Relaxed crystal structures

K2ZrF6 (C2/c), relaxed in PBE:
{"group": "C2/c", "cell": {"a": 6.646, "b": 11.69, "c": 7.076, "beta": 89.67}, "sites": [["K", "8f", 0.0189, 0.1591, 0.0034], ["Zr", "4e", 0, 0.4546, 0.25], ["F", "8f", 0.0388, 0.4025, 0.9563], ["F", "8f", 0.1899, 0.3114, 0.2769], ["F", "8f", 0.2123, 0.016, 0.2895]]}

KCaF3 (Pnma), relaxed in PBE:
{"group": "Pnma", "cell": {"a": 6.309, "b": 8.832, "c": 6.207}, "sites": [["Ca", "4b", 0, 0, 0.5], ["K", "4c", 0.0385, 0.25, 0.9907], ["F", "4c", 0.4729, 0.25, 0.0802], ["F", "8d", 0.29, 0.0423, 0.7087]]}

KTaF6 (Cmcm), relaxed in PBE:
{"group": "Cmcm", "cell": {"a": 6.99, "b": 13.716, "c": 9.203}, "sites": [["Ta", "4c", 0, 0.1395, 0.25], ["K", "4c", 0, 0.8563, 0.25], ["F", "8g", 0.1875, 0.0373, 0.25], ["F", "8g", 0.1986, 0.2367, 0.25], ["F", "8f", 0, 0.1418, 0.0409]]}
